Relaxed point defects in ZrO2 (P21/c)

Each is one defect in a periodic cell, named by the atoms that it adds and removes. Nearby atoms may have rearranged, and its site needn't be the most stable one. Unless it was free, the lattice is the bulk crystal's, which may come from another functional.

Mg in place of one Zr atom (MgO48Zr23), loosely relaxed in r2SCAN:
72
Lattice="6.0163 -5.2254 -5.2712 6.0163 5.2254 -5.2712 3.4307 0 10.5131" pbc="T T T"
O 8.498 0.834 -7.071
Zr 10.236 -0.241 -6.783
Zr 7.326 2.408 -6.371
O 9.002 -1.858 -5.94
O 10.922 1.261 -5.384
O 6.297 -1.287 -5.167
O 6.217 3.917 -5.19
O 11.382 -1.27 -5.141
O 8.089 1.735 -4.483
Zr 9.794 2.847 -4.17
Zr 4.752 -2.456 -4.149
Zr 9.867 -2.372 -4.078
Zr 6.916 0.229 -3.758
Zr 12.089 0.231 -3.768
O 8.018 -3.52 -3.647
O 8.678 -0.819 -3.452
O 5.334 1.331 -2.757
O 10.533 1.361 -2.767
O 5.313 -3.911 -2.682
O 5.826 -1.323 -2.55
O 10.976 -1.332 -2.521
O 5.775 3.867 -2.497
O 7.944 -3.975 -2.217
O 7.697 0.959 -1.867
O 12.912 0.972 -1.933
O 2.481 0.871 -1.779
Zr 4.216 -0.209 -1.547
Zr 9.387 -0.183 -1.541
Zr 14.591 -0.216 -1.537
Zr 6.401 -2.804 -1.163
Zr 6.463 2.409 -1.128
O 3.061 -1.752 -0.832
O 8.147 -1.644 -0.821
O 8.143 3.636 -0.787
O 4.894 1.273 -0.116
O 10.09 1.292 -0.146
O 5.392 -1.287 0.081
O 10.518 -1.27 0.092
O 7.346 -3.678 0.539
O 7.28 1.701 0.748
O 12.463 1.662 0.761
Zr 8.952 -2.41 1.001
Zr 8.966 2.857 1.076
Mg 0.822 -0.008 1.537
Zr 6.088 0.217 1.483
Zr 11.211 0.223 1.506
O 7.738 -0.973 1.825
O 12.865 -0.959 1.882
O 2.63 -0.929 1.858
O 7.745 4.282 1.868
O 9.637 -3.89 2.418
O 4.571 1.344 2.493
O 9.635 1.347 2.477
O 10.081 -1.351 2.691
O 5.004 -1.329 2.743
O 10.116 3.892 2.708
O 6.87 0.918 3.39
Zr 3.441 -0.257 3.649
Zr 8.53 -0.222 3.72
Zr 10.692 -2.791 4.022
Zr 5.666 -2.836 4.147
Zr 5.656 2.394 4.151
O 7.365 -1.711 4.481
O 7.291 3.587 4.495
O 9.298 -3.91 5.079
O 9.188 1.249 5.126
O 4.078 1.262 5.079
O 4.536 -1.28 5.35
O 6.403 1.706 6.045
Zr 8.121 2.855 6.356
Zr 5.214 0.199 6.75
O 6.922 -0.917 7.073

Mg in place of one Zr atom (MgO48Zr23, charge +2), loosely relaxed in r2SCAN:
72
Lattice="6.0163 -5.2254 -5.2712 6.0163 5.2254 -5.2712 3.4307 0 10.5131" pbc="T T T"
O 8.519 0.866 -7.079
Zr 10.244 -0.238 -6.795
Zr 7.308 2.407 -6.374
O 9.004 -1.839 -5.932
O 10.884 1.277 -5.361
O 6.293 -1.298 -5.168
O 11.408 -1.256 -5.16
O 6.201 3.895 -5.202
O 8.097 1.712 -4.45
Zr 4.751 -2.468 -4.153
Zr 9.955 -2.372 -4.112
Zr 9.778 2.848 -4.149
Zr 6.887 0.203 -3.757
Zr 12.099 0.242 -3.769
O 8.028 -3.489 -3.547
O 8.637 -0.917 -3.431
O 5.338 1.314 -2.758
O 10.519 1.349 -2.758
O 5.356 -3.929 -2.669
O 5.804 -1.333 -2.55
O 10.991 -1.324 -2.54
O 5.764 3.852 -2.513
O 8.01 -3.831 -2.164
O 7.71 0.933 -1.868
O 12.925 0.98 -1.941
O 2.495 0.892 -1.781
Zr 4.212 -0.196 -1.547
Zr 9.419 -0.18 -1.544
Zr 14.597 -0.219 -1.541
Zr 6.473 2.411 -1.152
Zr 6.332 -2.789 -1.122
O 3.024 -1.714 -0.781
O 8.124 -1.651 -0.837
O 8.155 3.638 -0.828
O 4.898 1.288 -0.121
O 10.097 1.29 -0.143
O 5.369 -1.279 0.082
O 10.503 -1.279 0.076
O 7.341 -3.675 0.533
O 12.482 1.637 0.747
O 7.286 1.701 0.729
Zr 8.962 -2.434 1.011
Zr 8.978 2.842 1.072
Mg 0.744 -0.005 1.481
Zr 6.097 0.221 1.476
Zr 11.207 0.217 1.501
O 7.729 -0.987 1.803
O 12.849 -0.977 1.888
O 2.582 -0.847 1.856
O 7.75 4.278 1.85
O 9.638 -3.893 2.424
O 4.577 1.342 2.488
O 9.634 1.341 2.476
O 4.98 -1.335 2.73
O 10.075 -1.347 2.682
O 10.117 3.886 2.704
O 6.877 0.921 3.374
Zr 3.489 -0.235 3.681
Zr 8.535 -0.215 3.716
Zr 10.691 -2.781 4.012
Zr 5.668 -2.84 4.147
Zr 5.664 2.399 4.148
O 7.361 -1.704 4.481
O 7.281 3.593 4.491
O 9.346 -3.93 5.107
O 9.195 1.239 5.128
O 4.077 1.262 5.084
O 4.541 -1.281 5.341
O 6.41 1.682 6.033
Zr 8.116 2.839 6.354
Zr 5.211 0.19 6.755
O 6.9 -0.95 7.091

Mg in place of one Zr atom (MgO48Zr23, charge +1, atomic moments summing to 0.9 μB), loosely relaxed in r2SCAN:
72
Lattice="6.0163 -5.2254 -5.2712 6.0163 5.2254 -5.2712 3.4307 0 10.5131" pbc="T T T"
O 8.488 0.855 -7.012
Zr 10.226 -0.253 -6.803
Zr 7.313 2.435 -6.324
O 9.048 -1.791 -5.982
O 10.922 1.257 -5.358
O 6.279 -1.305 -5.151
O 11.467 -1.247 -5.165
O 6.187 3.925 -5.147
O 8.357 -3.784 -4.438
O 8.078 1.865 -4.319
Zr 9.941 2.693 -4.262
Zr 10.016 -2.327 -4.149
Mg 6.506 -5.112 -3.678
Zr 6.937 0.183 -3.737
Zr 12.156 0.22 -3.714
O 8.674 -0.938 -3.459
O 5.367 1.292 -2.759
O 5.22 -3.885 -2.7
O 10.542 1.318 -2.746
O 5.867 -1.37 -2.547
O 11.045 -1.324 -2.524
O 5.761 3.828 -2.509
O 7.642 -4.437 -1.885
O 7.676 0.805 -1.801
O 2.545 0.893 -1.809
O 12.872 0.91 -1.826
Zr 4.281 -0.226 -1.532
Zr 9.418 -0.242 -1.529
Zr 14.597 -0.217 -1.505
Zr 6.519 -2.884 -1.179
Zr 6.526 2.382 -1.152
O 8.263 -1.805 -0.865
O 8.264 3.469 -0.931
O 3.051 -1.708 -0.737
O 4.944 1.277 -0.122
O 10.058 1.267 -0.13
O 5.44 -1.287 0.073
O 10.544 -1.267 0.118
O 7.251 -3.496 0.767
O 12.38 1.719 0.781
O 7.235 1.767 0.811
Zr 8.961 -2.391 1.085
O 2.485 0.128 1.147
Zr 8.986 2.817 1.083
Zr 6.05 0.222 1.501
Zr 11.197 0.228 1.534
O 7.752 -0.89 1.8
O 12.884 -0.921 1.845
O 7.844 4.361 1.801
O 9.651 -3.886 2.496
O 4.486 1.384 2.539
O 9.613 1.35 2.507
O 4.683 -1.314 2.632
O 10.085 -1.359 2.737
O 10.143 3.878 2.749
O 6.785 0.843 3.432
Zr 8.524 -0.221 3.735
Zr 3.371 -0.105 3.806
Zr 10.729 -2.835 4.089
Zr 5.601 -2.828 4.16
Zr 5.653 2.396 4.173
O 7.32 -1.722 4.441
O 7.337 3.496 4.441
O 9.263 -3.93 5.141
O 9.226 1.233 5.148
O 4.047 1.266 5.174
O 4.543 -1.261 5.37
O 6.395 1.699 6.055
Zr 8.129 -2.437 6.36
Zr 8.118 2.81 6.365
Zr 5.225 0.194 6.81
O 6.935 -0.919 7.11

Mg in place of one Zr atom (MgO96Zr47, charge -2), relaxed in r2SCAN:
144
Lattice="-4.2926 10.4509 -5.2517 -4.2926 -10.4509 -5.2517 -6.8782 0 10.5326" pbc="T T T"
Mg -7.621 0.167 -8.927
O -8.805 -1.389 -7.747
O -6.924 -4.354 -7.068
O -6.913 0.876 -7.014
Zr -10.306 -0.208 -6.805
Zr -8.118 -2.83 -6.368
Zr -8.101 2.348 -6.388
O -6.381 -1.76 -6.059
O -6.375 3.487 -6.07
O -4.615 -9.118 -5.447
O -4.534 -3.958 -5.369
O -4.523 1.273 -5.37
O -4.535 6.488 -5.374
O -9.686 1.263 -5.349
O -9.198 -1.269 -5.127
O -7.359 -3.49 -4.421
O -7.366 1.748 -4.414
O -7.349 6.969 -4.432
Zr -10.776 -2.398 -4.151
Zr -5.626 -2.395 -4.151
Zr -5.627 2.824 -4.158
Zr -5.583 8.098 -4.156
Zr -5.579 -7.684 -4.142
Zr -8.521 -5.022 -3.72
Zr -3.392 -5.01 -3.733
Zr -8.544 0.222 -3.721
Zr -3.388 0.215 -3.734
Zr -3.387 5.446 -3.734
Zr -8.531 5.452 -3.732
O -6.8 -6.119 -3.435
O -11.955 -0.879 -3.436
O -6.811 -0.871 -3.439
O -6.807 4.351 -3.441
O -4.964 6.549 -2.752
O -4.999 -9.109 -2.716
O -10.111 -3.888 -2.736
O -4.964 -3.885 -2.739
O -10.117 1.345 -2.727
O -4.974 1.337 -2.744
O -4.462 -6.574 -2.514
O -9.633 -1.352 -2.501
O -4.486 -1.348 -2.509
O -9.632 3.879 -2.502
O -4.483 3.87 -2.511
O -7.785 -4.364 -1.797
O -2.634 -4.35 -1.81
O -12.931 0.859 -1.808
O -7.796 0.866 -1.791
O -2.65 0.864 -1.814
O -7.787 6.091 -1.801
Zr -6.044 -5.46 -1.529
Zr -11.21 -0.229 -1.508
Zr -6.057 -0.221 -1.52
Zr -6.05 5.005 -1.526
Zr -8.977 -2.845 -1.09
Zr -3.809 -2.832 -1.092
Zr -8.981 2.396 -1.083
Zr -3.81 2.388 -1.099
Zr -8.96 7.619 -1.089
O -7.238 -6.97 -0.81
O -12.381 -1.757 -0.811
O -7.242 -1.749 -0.812
O -2.107 -1.72 -0.817
O -7.241 3.482 -0.812
O -2.105 3.498 -0.816
O -7.234 8.707 -0.812
O -10.534 -3.976 -0.105
O -5.395 -3.957 -0.112
O -10.545 1.258 -0.101
O -5.402 1.267 -0.112
O -10.546 6.492 -0.099
O -5.39 6.49 -0.116
O -10.063 -6.503 0.134
O -4.915 -6.489 0.119
O -10.058 -1.274 0.129
O -4.921 -1.268 0.121
O -10.07 3.95 0.13
O -4.918 3.955 0.12
O -8.213 -8.711 0.824
O -13.374 -3.494 0.834
O -8.219 -3.489 0.834
O -13.397 1.749 0.826
O -8.218 1.738 0.831
O -3.08 1.745 0.825
O -8.218 6.956 0.829
Zr -6.478 -7.617 1.107
Zr -11.659 -2.364 1.142
Zr -6.486 -2.4 1.111
Zr -11.711 2.792 1.11
Zr -6.488 2.832 1.11
Zr -9.412 -5.014 1.547
Zr -9.41 0.215 1.543
Zr -4.248 0.219 1.531
Zr -9.417 5.433 1.545
O -7.667 -6.096 1.818
O -12.783 -0.897 1.85
O -7.663 -0.87 1.816
O -2.533 -0.875 1.807
O -7.675 4.349 1.819
O -12.822 4.371 1.827
O -10.979 -3.881 2.535
O -5.818 -3.883 2.52
O -10.965 1.342 2.53
O -5.83 1.343 2.518
O -10.982 6.577 2.531
O -10.487 9.11 2.747
O -10.5 -6.578 2.767
O -10.45 -1.347 2.768
O -5.345 -1.35 2.751
O -10.504 3.88 2.77
O -5.346 3.875 2.752
O -8.647 -4.352 3.462
O -8.638 0.875 3.459
O -3.505 0.861 3.452
O -8.657 6.091 3.461
Zr -6.917 -5.453 3.748
Zr -12.116 -0.22 3.716
Zr -6.915 -0.223 3.739
Zr -6.925 5.007 3.742
Zr -12.073 -5.458 3.758
Zr -12.073 5.001 3.753
Zr -9.84 -8.103 4.214
Zr -9.841 -2.829 4.171
Zr -9.841 2.388 4.168
Zr -4.673 2.386 4.156
Zr -9.849 7.644 4.184
O -8.103 -6.966 4.44
O -8.097 -1.742 4.451
O -8.099 3.48 4.453
O -6.248 1.265 5.144
O -10.929 -6.485 5.392
O -10.933 -1.273 5.394
O -5.769 -1.272 5.377
O -10.921 3.955 5.395
O -10.943 9.182 5.361
O -9.083 -3.48 6.093
O -9.073 1.735 6.091
Zr -7.351 -2.386 6.375
Zr -7.341 2.828 6.38
Zr -5.103 0.217 6.785
O -8.533 -0.873 7.083
O -8.534 4.345 7.084
O -6.673 1.329 7.761
Zr -7.758 -0.205 9.032

Mg in place of one Zr atom (MgO96Zr47, charge -1, atomic moments summing to 0.8 μB), relaxed in r2SCAN:
144
Lattice="-4.2926 10.4509 -5.2517 -4.2926 -10.4509 -5.2517 -6.8782 0 10.5326" pbc="T T T"
Mg -7.679 0.089 -8.871
O -8.798 -1.383 -7.752
O -6.93 -4.356 -7.066
O -6.908 0.896 -7.036
Zr -10.315 -0.203 -6.802
Zr -8.122 -2.827 -6.368
Zr -8.108 2.36 -6.381
O -6.375 -1.752 -6.08
O -6.382 3.5 -6.055
O -4.584 -9.101 -5.452
O -4.534 -3.967 -5.368
O -4.521 1.269 -5.368
O -4.535 6.482 -5.37
O -9.688 1.268 -5.346
O -9.195 -1.263 -5.131
O -7.358 -3.482 -4.426
O -7.365 1.747 -4.418
O -7.349 6.959 -4.44
Zr -5.626 -2.393 -4.154
Zr -5.627 2.824 -4.153
Zr -5.595 8.091 -4.154
Zr -5.586 -7.685 -4.14
Zr -10.768 -2.385 -4.149
Zr -8.52 -5.016 -3.723
Zr -3.4 -5.012 -3.734
Zr -8.543 0.221 -3.722
Zr -3.385 0.21 -3.731
Zr -8.533 5.448 -3.729
Zr -3.39 5.445 -3.737
O -6.797 -6.111 -3.439
O -11.954 -0.858 -3.425
O -6.806 -0.867 -3.446
O -6.809 4.349 -3.435
O -5 -9.112 -2.72
O -10.109 -3.882 -2.736
O -4.958 -3.887 -2.745
O -10.117 1.343 -2.72
O -4.967 1.336 -2.741
O -4.965 6.55 -2.748
O -4.466 -6.573 -2.513
O -4.484 -1.35 -2.512
O -9.632 -1.347 -2.503
O -9.639 3.877 -2.495
O -4.478 3.872 -2.515
O -7.786 -4.366 -1.796
O -2.62 -4.351 -1.828
O -7.793 0.861 -1.79
O -2.642 0.869 -1.814
O -7.788 6.09 -1.796
O -12.942 0.873 -1.748
Zr -6.049 -5.459 -1.526
Zr -11.204 -0.225 -1.5
Zr -6.051 -0.222 -1.52
Zr -6.048 5.007 -1.525
Zr -8.972 -2.839 -1.095
Zr -3.805 -2.834 -1.097
Zr -8.965 2.393 -1.092
Zr -3.809 2.391 -1.1
Zr -8.959 7.622 -1.093
O -7.241 -6.972 -0.804
O -12.379 -1.758 -0.814
O -7.236 -1.751 -0.819
O -2.106 -1.721 -0.818
O -7.237 3.478 -0.815
O -2.096 3.499 -0.82
O -7.235 8.712 -0.808
O -10.537 -3.963 -0.106
O -5.393 -3.955 -0.115
O -10.556 1.273 -0.091
O -5.4 1.268 -0.111
O -10.54 6.492 -0.1
O -5.393 6.496 -0.114
O -10.065 -6.493 0.13
O -4.919 -6.487 0.123
O -10.055 -1.262 0.123
O -4.915 -1.268 0.118
O -10.055 3.963 0.136
O -4.915 3.96 0.119
O -8.224 -8.702 0.848
O -13.384 -3.474 0.849
O -8.218 -3.483 0.831
O -3.076 1.743 0.823
O -8.227 1.752 0.837
O -8.216 6.983 0.837
O -13.363 1.653 0.854
Zr -6.48 -7.618 1.113
Zr -11.656 -2.365 1.132
Zr -6.48 -2.401 1.106
Zr -11.586 2.849 1.126
Zr -6.484 2.833 1.111
Zr -9.41 -4.999 1.539
Zr -9.398 0.209 1.547
Zr -4.249 0.218 1.532
Zr -9.394 5.468 1.553
O -7.676 -6.098 1.827
O -12.776 -0.854 1.82
O -7.658 -0.866 1.811
O -2.535 -0.877 1.81
O -12.859 4.273 1.844
O -7.666 4.367 1.813
O -10.98 -3.875 2.534
O -5.821 -3.885 2.517
O -5.831 1.344 2.518
O -10.953 1.364 2.536
O -10.987 6.576 2.533
O -5.343 -1.351 2.75
O -10.506 -6.569 2.756
O -10.458 -1.341 2.763
O -10.492 3.894 2.758
O -5.344 3.876 2.75
O -10.485 9.117 2.75
O -8.651 -4.353 3.458
O -8.641 0.866 3.466
O -3.51 0.862 3.458
O -8.657 6.1 3.468
Zr -6.926 -5.448 3.743
Zr -12.107 -0.208 3.717
Zr -6.912 -0.223 3.739
Zr -6.919 5.017 3.739
Zr -12.087 -5.45 3.756
Zr -12.072 4.999 3.763
Zr -9.875 -8.062 4.153
Zr -9.842 -2.827 4.169
Zr -9.832 2.387 4.176
Zr -4.677 2.39 4.159
Zr -9.856 7.657 4.194
O -8.096 3.481 4.444
O -8.108 -6.967 4.479
O -8.096 -1.749 4.45
O -6.248 1.264 5.144
O -10.906 -6.503 5.395
O -10.926 -1.28 5.394
O -5.769 -1.266 5.381
O -10.92 3.952 5.388
O -10.951 9.181 5.368
O -9.069 -3.511 6.086
O -9.072 1.735 6.089
Zr -7.352 -2.39 6.375
Zr -7.346 2.834 6.363
Zr -5.108 0.211 6.786
O -8.53 -0.877 7.085
O -8.53 4.356 7.074
O -6.667 1.343 7.756
Zr -7.758 -0.204 9.037
